Relaxed structures: I4/mmm Sr3Ti2O7(001) on Fd-3m ZnGa2O4(100)

5 cells of Sr3Ti2O7(001) on 2 of ZnGa2O4(100), with [120] along [001]; the film is strained by −4.5% and −4.5% in the plane and +3.4% along its normal. The learned potential PET-MAD placed the film on the substrate, for up to three pairs of terminations. DFT then relaxed up to 6 Å on each side of the interface, with the rest of the substrate held and the rest of the film rigid, and the same atoms of each slab alone.

The interface (36 Ga, 142 O, 30 Sr, 20 Ti and 18 Zn atoms), relaxed in r2SCAN+rVV10:
246
Lattice="5.8848 5.8848 0 -5.8848 5.8848 0 0 0 53.76" pbc="T T F"
O 1.43 2.676 7.081
O -1.661 3.878 7.101
O 1.43 8.561 7.081
O -1.661 9.763 7.101
Ga -0.043 3.439 7.444
Ga -0.043 9.323 7.444
Zn -2.963 2.997 8.137
Zn 2.922 2.997 8.137
O -0.057 1.24 9.239
O 0.058 4.543 9.19
O -0.057 7.125 9.239
O 0.058 10.428 9.19
O -2.989 4.616 9.445
O 2.896 4.616 9.445
Ga -1.454 5.833 9.387
Ga 4.431 5.833 9.387
Ga -4.465 5.943 9.442
Ga 1.42 5.943 9.442
O -2.935 7.192 9.363
O 2.95 7.193 9.363
Zn 0.006 2.873 10.368
Zn 0.006 8.758 10.368
O -1.612 5.873 11.347
O 4.273 5.873 11.347
Ga -2.958 4.418 11.418
Ga 2.927 4.418 11.418
O -4.28 5.912 11.375
O 1.605 5.912 11.375
Ga -2.921 7.365 11.4
Ga 2.963 7.365 11.4
O -1.606 2.945 11.494
O 1.61 2.937 11.497
O -1.606 8.83 11.494
O 1.61 8.822 11.497
Zn -0.013 5.886 12.483
Zn 5.872 5.886 12.483
O -2.942 4.279 13.395
O 2.942 4.279 13.395
O -2.942 7.49 13.395
O 2.942 7.49 13.395
Ga -1.471 2.942 13.49
Ga 1.471 2.942 13.49
Ga -1.471 8.827 13.49
Ga 1.471 8.827 13.49
O 0 1.605 13.585
O 0 4.279 13.585
O 0 7.49 13.585
O 0 10.164 13.585
Zn -2.942 5.885 14.53
Zn 2.942 5.885 14.53
O -1.337 2.942 15.475
O 1.337 2.942 15.475
O -1.337 8.827 15.475
O 1.337 8.827 15.475
Ga 0 1.471 15.57
Ga 0 4.414 15.57
Ga 0 7.356 15.57
Ga 0 10.298 15.57
O -4.548 5.885 15.665
O -1.337 5.885 15.665
O 1.337 5.885 15.665
O 4.548 5.885 15.665
Zn -2.942 2.942 16.611
Zn 2.942 2.942 16.611
O 0 1.337 17.556
O 0 4.548 17.556
O 0 7.222 17.556
O 0 10.433 17.556
O -2.942 4.548 17.746
O 2.942 4.548 17.746
Ga -4.414 5.885 17.651
Ga -1.471 5.885 17.651
Ga 1.471 5.885 17.651
Ga 4.414 5.885 17.651
O -2.942 7.222 17.746
O 2.942 7.222 17.746
Zn 0 2.942 18.691
Zn 0 8.827 18.691
O -4.279 5.885 19.637
O -1.605 5.885 19.637
O 1.605 5.885 19.637
O 4.279 5.885 19.637
Ga -2.942 4.414 19.732
Ga 2.942 4.414 19.732
Ga -2.942 7.356 19.732
Ga 2.942 7.356 19.732
O -1.605 2.942 19.826
O 1.605 2.942 19.826
O -1.605 8.827 19.826
O 1.606 8.827 19.826
Zn 0.009 5.91 20.728
Zn 0.004 11.758 20.803
Ga -1.456 2.949 21.747
O -2.941 4.292 21.691
O 2.937 4.255 21.744
O -2.927 7.499 21.726
O 2.94 7.489 21.718
Ga 1.473 2.908 21.832
O 0.049 4.287 21.812
Ga -1.473 8.838 21.822
Ga 1.498 8.833 21.831
O -0.001 1.616 21.907
O 0.001 7.511 21.866
O 0.009 10.124 21.926
Zn -2.828 5.889 22.83
Zn 2.887 5.868 22.902
O -1.341 3.099 23.643
Ga 0.026 4.522 23.732
Ga 0.005 7.29 23.785
Ga -0.162 1.524 23.935
O 1.228 2.937 23.898
O 4.578 5.849 23.882
O -4.535 5.873 23.851
O -1.295 8.756 23.894
O 1.366 8.79 23.888
Ga -0.028 10.283 23.91
O 1.277 5.917 23.986
O -1.286 5.885 24.055
Zn -2.742 2.912 24.928
Zn -3.007 8.727 25.114
Ga -3.991 5.528 25.602
O -1.202 1.722 25.783
O 0.132 10.712 25.913
O 3.043 4.534 25.968
Ga 4.336 5.791 25.994
O -3.439 7.122 26.219
O -2.999 4.207 26.364
Sr -1.571 6.078 27.805
Sr 0.78 1.562 28.019
O 4.325 6.047 27.989
O 0.721 7.176 28.042
O -0.234 3.819 28.112
Sr 2.035 4.899 28.09
Sr 3.338 8.384 28.071
Sr -0.366 9.579 28.07
O -2.539 8.587 28.195
O -3.265 6.602 29.709
O 0.326 11.399 29.75
O 1.47 9.102 29.776
O -2.135 4.354 29.873
Ti 0.843 7.271 29.901
Ti -0.322 3.787 29.983
O 2.646 6.708 30.035
Ti -2.666 8.411 29.979
O -0.907 1.985 30.066
O 1.442 3.117 30.145
Ti 4.409 6.07 30.074
O 3.822 4.33 30.213
O 0.303 5.519 30.221
O -0.883 7.863 30.232
Ti -3.858 4.929 30.259
Sr 0.837 1.504 32.119
O -0.38 3.748 32.13
O -3.872 4.943 32.063
Sr 2.026 4.918 32.057
Sr -1.385 6.135 32.112
O 4.471 6.109 32.066
O 0.928 7.341 32.144
Sr 3.239 8.387 32.092
Sr -0.395 9.552 32.124
O -2.7 8.373 32.151
O -0.9 1.981 34.122
O 1.453 3.156 34.123
Ti -0.312 3.746 34.142
O -2.078 4.333 34.123
O 3.807 4.335 34.122
Ti -3.843 4.923 34.142
O 0.277 5.512 34.122
Ti 4.396 6.1 34.142
O -3.254 6.689 34.122
O 2.63 6.687 34.123
Ti 0.865 7.277 34.142
O -0.901 7.864 34.123
Ti -2.666 8.454 34.142
O 1.454 9.042 34.122
O 0.276 11.395 34.123
Sr 0.864 1.393 36.025
Sr 2.041 4.924 36.025
Sr -1.49 6.101 36.025
Sr 3.218 8.455 36.025
Sr -0.313 9.632 36.025
O -0.312 3.746 36.169
O -3.843 4.923 36.169
O 4.395 6.1 36.169
O 0.865 7.277 36.169
O -2.666 8.454 36.169
O 0.865 1.391 38.544
O 2.042 4.922 38.544
O -1.489 6.099 38.544
O 3.219 8.453 38.544
O -0.312 9.63 38.544
Sr -0.312 3.747 38.687
Sr -3.843 4.924 38.687
Sr 4.395 6.101 38.687
Sr 0.864 7.278 38.687
Sr -2.666 8.455 38.687
Ti 0.865 1.392 40.569
O -0.9 1.979 40.593
O 1.453 3.158 40.589
O -2.078 4.335 40.589
O 3.808 4.333 40.593
Ti 2.042 4.923 40.569
O 0.277 5.51 40.593
Ti -1.489 6.1 40.569
O -3.254 6.687 40.593
O 2.63 6.688 40.589
O -0.901 7.865 40.589
Ti 3.219 8.454 40.569
O 1.454 9.041 40.593
Ti -0.312 9.631 40.569
O 0.276 11.396 40.589
O 0.865 1.391 42.592
Sr -0.311 3.747 42.583
Sr -3.842 4.924 42.583
O 2.042 4.922 42.592
O -1.489 6.099 42.592
Sr 4.397 6.101 42.583
Sr 0.866 7.278 42.583
Sr -2.665 8.455 42.583
O 3.219 8.453 42.592
O -0.312 9.63 42.592
Ti 0.864 1.392 44.643
O -0.901 1.977 44.612
O 1.455 3.156 44.61
O -2.076 4.333 44.61
O 3.807 4.331 44.612
Ti 2.041 4.923 44.643
O 0.276 5.508 44.612
Ti -1.49 6.1 44.643
O -3.255 6.685 44.612
O 2.632 6.686 44.61
O -0.899 7.864 44.61
Ti 3.218 8.454 44.643
O 1.453 9.039 44.612
Ti -0.313 9.631 44.643
O 0.278 11.394 44.61
Sr -0.312 3.749 46.48
Sr -3.843 4.926 46.48
Sr 4.396 6.103 46.48
Sr 0.865 7.28 46.48
Sr -2.666 8.457 46.48
O 0.865 1.39 46.622
O 2.042 4.921 46.622
O -1.489 6.098 46.622
O 3.219 8.452 46.622
O -0.312 9.629 46.622

The strained slab of I4/mmm Sr3Ti2O7(001) alone (70 O, 30 Sr and 20 Ti atoms), relaxed in r2SCAN+rVV10:
120
Lattice="5.8848 5.8848 0 -5.8848 5.8848 0 0 0 32" pbc="T T F"
O -0.42 3.714 6.734
O -3.951 4.892 6.735
O 4.288 6.068 6.734
O 0.757 7.246 6.735
O -2.774 8.421 6.736
Sr 0.752 1.362 6.875
Sr 1.931 4.898 6.876
Sr -1.599 6.071 6.875
Sr 3.108 8.425 6.875
Sr -0.421 9.604 6.876
O -1.004 1.948 8.745
O 1.345 3.126 8.745
Ti -0.423 3.716 8.713
O -2.185 4.303 8.745
O 3.702 4.302 8.746
Ti -3.954 4.893 8.715
O 0.173 5.479 8.745
Ti 4.285 6.069 8.716
O -3.36 6.656 8.747
O 2.522 6.656 8.744
Ti 0.753 7.247 8.716
O -1.008 7.834 8.745
Ti -2.778 8.424 8.71
O 1.35 9.009 8.747
O 0.168 11.362 8.745
Sr 0.756 1.363 10.773
O -0.42 3.715 10.764
O -3.951 4.892 10.764
Sr 1.932 4.891 10.773
Sr -1.6 6.071 10.772
O 4.287 6.069 10.764
O 0.757 7.246 10.764
O -2.774 8.423 10.766
Sr 3.109 8.425 10.773
Sr -0.423 9.6 10.773
O -1.009 1.95 12.766
O 1.345 3.125 12.767
Ti -0.421 3.715 12.786
O -2.186 4.302 12.767
O 3.699 4.304 12.766
Ti -3.952 4.892 12.786
O 0.168 5.481 12.766
Ti 4.287 6.069 12.786
O -3.363 6.658 12.766
O 2.522 6.656 12.767
Ti 0.756 7.246 12.786
O -1.009 7.833 12.767
Ti -2.775 8.423 12.786
O 1.345 9.011 12.766
O 0.168 11.364 12.767
Sr 0.756 1.362 14.669
Sr 1.933 4.893 14.669
Sr -1.598 6.07 14.669
Sr 3.11 8.424 14.669
Sr -0.421 9.601 14.669
O -0.421 3.715 14.813
O -3.952 4.892 14.813
O 4.287 6.069 14.813
O 0.756 7.246 14.813
O -2.775 8.423 14.813
O 0.757 1.36 17.188
O 1.934 4.891 17.188
O -1.597 6.068 17.188
O 3.111 8.422 17.188
O -0.42 9.599 17.188
Sr -0.421 3.716 17.331
Sr -3.952 4.893 17.331
Sr 4.287 6.07 17.331
Sr 0.756 7.247 17.331
Sr -2.775 8.424 17.331
Ti 0.757 1.361 19.213
O -1.009 1.948 19.236
O 1.345 3.127 19.233
O -2.186 4.304 19.233
O 3.699 4.302 19.236
Ti 1.934 4.892 19.213
O 0.168 5.479 19.236
Ti -1.597 6.069 19.213
O -3.362 6.656 19.236
O 2.522 6.657 19.233
O -1.009 7.835 19.233
Ti 3.111 8.423 19.213
O 1.345 9.01 19.236
Ti -0.42 9.6 19.213
O 0.168 11.365 19.233
O 0.757 1.36 21.236
Sr -0.42 3.716 21.227
Sr -3.951 4.893 21.227
O 1.934 4.891 21.236
O -1.597 6.068 21.236
Sr 4.288 6.07 21.227
Sr 0.757 7.247 21.227
Sr -2.774 8.424 21.227
O 3.111 8.422 21.236
O -0.42 9.599 21.236
Ti 0.756 1.361 23.287
O -1.01 1.946 23.256
O 1.346 3.125 23.254
O -2.185 4.302 23.254
O 3.698 4.3 23.256
Ti 1.933 4.892 23.287
O 0.167 5.477 23.256
Ti -1.598 6.069 23.287
O -3.364 6.654 23.256
O 2.523 6.656 23.254
O -1.008 7.833 23.254
Ti 3.11 8.423 23.287
O 1.344 9.008 23.256
Ti -0.421 9.6 23.287
O 0.169 11.363 23.254
Sr -0.421 3.718 25.124
Sr -3.951 4.895 25.124
Sr 4.287 6.072 25.124
Sr 0.757 7.249 25.124
Sr -2.774 8.426 25.124
O 0.757 1.359 25.266
O 1.934 4.89 25.266
O -1.597 6.067 25.266
O 3.111 8.421 25.266
O -0.42 9.598 25.266

The interface (36 Ga, 142 O, 30 Sr, 20 Ti and 18 Zn atoms), relaxed in r2SCAN+rVV10:
246
Lattice="5.8848 5.8848 0 -5.8848 5.8848 0 0 0 53.76" pbc="T T F"
O 1.332 3.342 6.9
O 1.332 9.227 6.9
O -1.476 5.254 7.288
O 4.409 5.254 7.288
Ga -0.07 4.226 7.372
Ga -0.07 10.111 7.372
Zn 2.412 2.984 8.367
Zn 2.412 8.868 8.367
Ga -1.542 5.882 9.089
Ga 4.343 5.882 9.089
O -0.055 1.241 9.217
O -0.055 7.126 9.217
O 0.041 4.487 9.304
O -3.038 7.221 9.306
O 2.846 7.221 9.306
O 0.041 10.371 9.304
O -3.064 4.586 9.443
O 2.821 4.586 9.443
Ga -4.55 5.909 9.533
Ga 1.335 5.909 9.533
Zn -0.014 2.815 10.37
Zn -0.014 8.7 10.37
O -1.639 5.894 11.249
O 4.246 5.894 11.249
Ga -2.931 4.426 11.402
Ga 2.954 4.426 11.402
O -4.287 5.915 11.412
O 1.597 5.915 11.412
Ga -2.916 7.355 11.401
Ga 2.969 7.355 11.401
O -1.614 2.94 11.485
O 1.618 2.926 11.486
O -1.614 8.825 11.485
O 1.618 8.811 11.486
Zn -0.081 5.884 12.446
Zn 5.804 5.884 12.446
O -2.942 4.279 13.38
O 2.942 4.279 13.38
O -2.942 7.49 13.38
O 2.942 7.49 13.38
Ga -1.471 2.942 13.475
Ga 1.471 2.942 13.475
Ga -1.471 8.827 13.475
Ga 1.471 8.827 13.475
O 0 1.605 13.57
O 0 4.279 13.57
O 0 7.49 13.57
O 0 10.164 13.57
Zn -2.942 5.885 14.516
Zn 2.942 5.885 14.516
O -1.337 2.942 15.461
O 1.337 2.942 15.461
O -1.337 8.827 15.461
O 1.337 8.827 15.461
Ga 0 1.471 15.556
Ga 0 4.414 15.556
Ga 0 7.356 15.556
Ga 0 10.298 15.556
O -4.548 5.885 15.651
O -1.337 5.885 15.651
O 1.337 5.885 15.651
O 4.548 5.885 15.651
Zn -2.942 2.942 16.596
Zn 2.942 2.942 16.596
O 0 1.337 17.542
O 0 4.548 17.542
O 0 7.222 17.542
O 0 10.433 17.542
Ga -4.414 5.885 17.637
Ga -1.471 5.885 17.637
Ga 1.471 5.885 17.637
Ga 4.414 5.885 17.637
O -2.942 4.548 17.732
O 2.942 4.548 17.732
O -2.942 7.222 17.732
O 2.942 7.222 17.732
Zn 0 2.942 18.677
Zn 0 8.827 18.677
O -4.279 5.885 19.622
O -1.605 5.885 19.622
O 1.605 5.885 19.622
O 4.279 5.885 19.622
Ga -2.942 4.414 19.717
Ga 2.942 4.414 19.717
Ga -2.942 7.356 19.717
Ga 2.942 7.356 19.717
O -1.605 2.942 19.812
O 1.605 2.942 19.812
O -1.605 8.827 19.812
O 1.606 8.827 19.812
Zn -0.004 5.893 20.723
Zn 0.002 11.701 20.761
O 2.938 4.245 21.691
O -2.931 4.297 21.715
O -2.934 7.472 21.706
O 2.937 7.537 21.68
O -0.017 1.597 21.818
Ga 1.481 2.908 21.784
Ga -1.47 2.965 21.785
O 0.032 4.269 21.829
O 0.021 7.489 21.85
Ga -1.477 8.801 21.843
Ga 1.453 8.891 21.828
O -0.064 10.144 21.953
Zn 2.911 5.897 22.647
Zn -2.83 5.896 22.9
Ga -0.01 1.401 23.727
O -1.267 2.949 23.788
O 1.285 2.909 23.786
Ga 0.066 4.448 23.767
Ga 0.07 7.28 23.783
O 1.314 8.795 23.799
O -4.578 5.879 23.857
O 4.474 5.917 23.94
O -1.36 8.699 23.885
O -1.167 5.86 23.974
O 1.435 5.855 24.005
Ga -0.13 10.217 24.072
Zn -2.891 3.107 24.971
Zn -3.115 8.604 25.208
Ga 3.125 5.888 25.355
Ga -4.166 5.558 25.756
O 0.147 10.489 25.891
O 2.918 4.341 26.145
O 2.933 7.466 26.054
O -2.809 4.509 26.305
O -3.949 7.256 26.277
Sr -0.701 9.793 28.119
Sr -1.717 6.161 28.16
O 0.458 7.272 28.227
Sr 3.122 8.53 28.229
O -0.392 3.896 28.315
Sr 1.866 5.052 28.349
Sr 0.653 1.682 28.394
O 4.263 6.25 28.356
O -2.781 8.633 28.405
O 1.229 9.332 29.705
O -2.327 4.468 30.049
O -3.438 6.724 30.011
Ti 0.642 7.485 30.064
Ti -0.519 3.934 30.246
Ti 4.2 6.257 30.234
Ti -2.848 8.578 30.246
O 2.42 6.946 30.258
O 0.121 11.569 30.278
O -1.105 2.152 30.374
O 1.242 3.256 30.366
O 3.537 4.514 30.377
O 0.076 5.702 30.367
Ti -4.05 5.035 30.497
O -1.063 8.09 30.471
Sr 0.62 1.619 32.34
O -0.564 3.934 32.338
O -4.011 4.996 32.302
Sr 1.828 5.108 32.287
Sr -1.573 6.307 32.34
O 4.209 6.249 32.361
O 0.723 7.518 32.361
O -2.904 8.532 32.361
Sr 3.06 8.512 32.368
Sr -0.608 9.761 32.366
O -1.099 2.136 34.355
O 1.254 3.312 34.356
Ti -0.511 3.902 34.376
O -2.276 4.489 34.356
O 3.609 4.491 34.355
Ti -4.042 5.079 34.376
O 0.078 5.667 34.355
Ti 4.197 6.256 34.376
O -3.453 6.844 34.355
O 2.432 6.843 34.356
Ti 0.666 7.433 34.376
O -1.099 8.02 34.356
Ti -2.865 8.61 34.376
O 1.255 9.198 34.355
O 0.078 11.55 34.356
Sr 0.666 1.549 36.259
Sr 1.842 5.08 36.259
Sr -1.688 6.257 36.259
Sr 3.019 8.611 36.259
Sr -0.511 9.787 36.259
O -0.511 3.902 36.403
O -4.042 5.079 36.403
O 4.197 6.256 36.403
O 0.666 7.433 36.403
O -2.865 8.61 36.403
O 0.667 1.547 38.778
O 1.844 5.078 38.778
O -1.687 6.255 38.778
O 3.021 8.609 38.778
O -0.51 9.786 38.778
Sr -0.511 3.903 38.92
Sr -4.042 5.08 38.92
Sr 4.197 6.257 38.92
Sr 0.666 7.434 38.92
Sr -2.865 8.611 38.92
Ti 0.667 1.548 40.803
O -1.099 2.135 40.826
O 1.255 3.313 40.822
O -2.276 4.49 40.822
O 3.609 4.489 40.826
Ti 1.844 5.079 40.803
O 0.078 5.666 40.826
Ti -1.687 6.256 40.803
O -3.453 6.843 40.826
O 2.432 6.844 40.822
O -1.099 8.021 40.822
Ti 3.021 8.61 40.803
O 1.255 9.197 40.826
Ti -0.51 9.787 40.803
O 0.078 11.552 40.822
O 0.667 1.547 42.825
Sr -0.51 3.903 42.816
Sr -4.041 5.08 42.816
O 1.844 5.078 42.825
O -1.687 6.255 42.825
Sr 4.198 6.257 42.816
Sr 0.667 7.434 42.816
Sr -2.864 8.611 42.816
O 3.021 8.609 42.825
O -0.51 9.786 42.825
O -1.1 2.133 44.846
O 1.256 3.312 44.844
O -2.275 4.488 44.844
O 3.608 4.487 44.846
O 0.077 5.664 44.846
O -3.454 6.841 44.846
O 2.433 6.842 44.844
O -1.098 8.019 44.844
O 1.254 9.195 44.846
O 0.079 11.55 44.844
Ti 0.666 1.548 44.877
Ti 1.843 5.079 44.877
Ti -1.688 6.256 44.877
Ti 3.02 8.61 44.877
Ti -0.511 9.787 44.877
Sr -0.511 3.905 46.714
Sr -4.042 5.082 46.714
Sr 4.197 6.259 46.714
Sr 0.666 7.436 46.714
Sr -2.865 8.613 46.714
O 0.667 1.546 46.855
O 1.844 5.077 46.855
O -1.687 6.254 46.855
O 3.021 8.608 46.855
O -0.51 9.785 46.855
